Computed properties of RbGaBr3 (C2/m)

This crystal was modelled from RbGaCl3 (P-1; itself a constructed crystal) by replacing Cl by Br.

Structure relaxed by r2SCAN in our DFT code. Also run on that structure: the hybrid HSE06 (VASP). Relaxed separately: PBEsol (our DFT code) and the machine-learned potential PET-OMat-S.

Computing times, on virtual CPUs of a shared AMD EPYC server
Method | k-points | One run
r2SCAN (our DFT code) | 4×4×3 | 69 s on 1 CPU
PBEsol (our DFT code) | 4×4×3 | 32 s on 1 CPU
r2SCAN+D3(BJ)-ATM (our DFT code) | 4×4×3 | 33 s on 1 CPU
HSE06 (VASP) | 2×2×2 | not given
DD-RSH-CAM (VASP) | 2×2×2 | not given
PET-OMat-S | n/a | under 1 s on 1 CPU
One run is the wall time to compute the 10-atom cell from scratch, at fixed geometry with those k-points, plus any analysis of its bands, orbitals and charges, which differs between methods. One run of DD-RSH-CAM (VASP) leaves out the run for its permittivity.

The formation energy's elemental references include the Br2 molecule.

The crystal is monoclinic, C2/m (No. 12), with a = 12.836 Å, b = 7.519 Å, c = 8.461 Å, β = 114.8°. Its sites are Br 8j (0.4336, 0.248, 0.182), 4i (0.2342, 0, 0.338); Ga 4i (0.4248, 0, 0.355); Rb 4i (0.7029, 0, 0.211).

At 0 K, r2SCAN finds a vibration that is very soft or unstable.

Property | Method and value
Band gap (eV) | r2SCAN gives 3.51, HSE06 gives 4.10, PBEsol gives 2.95
Formation energy (eV/atom) | r2SCAN gives −1.519, PBEsol gives −1.352, PET-OMat-S gives −1.378
Volume per atom (Å³) | r2SCAN gives 37.08, PBEsol gives 36.01, PET-OMat-S gives 40.34
Bulk modulus (GPa) | PBEsol gives 8
Harmonic-mean electron mass (m_e) | r2SCAN gives 0.708, PBEsol gives 0.668
Harmonic-mean hole mass (m_e) | r2SCAN gives 1.98, PBEsol gives 1.86

In r2SCAN the gap is nearly direct; the valence edge is mainly Br p; the conduction edge is mainly Ga s and Br p. The hybrid DD-RSH-CAM in the program VASP disagrees on the band gap, giving 5.83 eV. Local-orbital LDA in the program CP2K disagrees on the volume per atom, giving 32.98 Å³. TM in the program VASP has no result, as its relaxation didn't settle in 14 steps.